Relaxed point defects in AlWP3O12 (R-3)

Each is one defect in a periodic cell, named by the atoms that it adds and removes. Nearby atoms may have rearranged, and its site needn't be the most stable one. Unless it was free, the lattice is the bulk crystal's, which may come from another functional.

One interstitial Ag atom (AgAl4O48P12W4, net moment 1 μB), relaxed in r2SCAN with the lattice free:
69
Lattice="8.4224 0.0017 -0.0234 4.2097 -7.2975 -0.0221 -16.8027 9.7071 -14.4105" pbc="T T T"
O -7.545 3.579 -13.905
O -9.968 4.7 -13.919
O -7.785 6.235 -13.861
W -12.606 7.293 -13.896
O -5.735 7.161 -12.882
O -7.735 1.377 -12.839
O -11.753 5.996 -12.847
P -7.156 2.826 -12.583
P -10.772 4.788 -12.573
P -7.265 6.94 -12.559
O -5.674 2.76 -12.509
O -11.553 3.538 -12.408
O -7.93 8.261 -12.44
O -9.871 5.239 -11.471
Al -4.21 2.416 -11.379
O -7.929 3.378 -11.431
O -7.303 5.99 -11.407
O -5.276 1.246 -10.352
Al -8.395 4.863 -10.393
O -4.732 3.879 -10.319
O -2.74 2.1 -10.231
O -4.642 -0.99 -9.262
O -1.033 3.77 -9.293
P -5.339 0.344 -9.166
O -6.948 4.513 -9.207
P -1.846 2.516 -9.113
P -5.441 4.468 -9.149
O -6.854 0.098 -8.859
O -0.848 1.315 -8.872
O -4.869 5.898 -8.926
O -4.8 1.044 -7.884
W -0.005 0.006 -7.828
O -2.585 2.652 -7.753
O -5.071 3.712 -7.824
Ag -8.432 4.868 -7.234
O -1.629 -0.207 -6.756
O 0.852 -1.271 -6.689
W -4.213 2.436 -6.684
O 0.581 1.394 -6.629
O 2.633 2.345 -5.651
O 0.647 -3.455 -5.582
O -3.372 1.125 -5.641
P 1.22 -2.027 -5.362
P -2.374 -0.075 -5.398
O 2.728 -2.07 -5.304
P 1.12 2.098 -5.347
O 0.418 3.43 -5.254
O -3.186 -1.33 -5.223
O -1.483 0.341 -4.278
O 0.513 -1.434 -4.194
O 1.053 1.197 -4.16
Al 4.176 -2.422 -4.121
O 3.086 -3.55 -3.105
O 3.711 -0.937 -3.082
Al -0.01 0.026 -3.132
O 5.653 -2.797 -3.045
O 3.711 -5.82 -2.071
O 7.334 -1.097 -2.104
P 3.046 -4.499 -1.953
O 1.456 -0.318 -2.005
P 6.553 -2.348 -1.941
P 2.938 -0.384 -1.931
O 7.533 -3.555 -1.666
O 3.518 1.064 -1.675
O 1.515 -4.718 -1.631
O 3.565 -3.794 -0.651
W 8.387 -4.852 -0.617
O 5.748 -2.26 -0.596
O 3.327 -1.137 -0.608
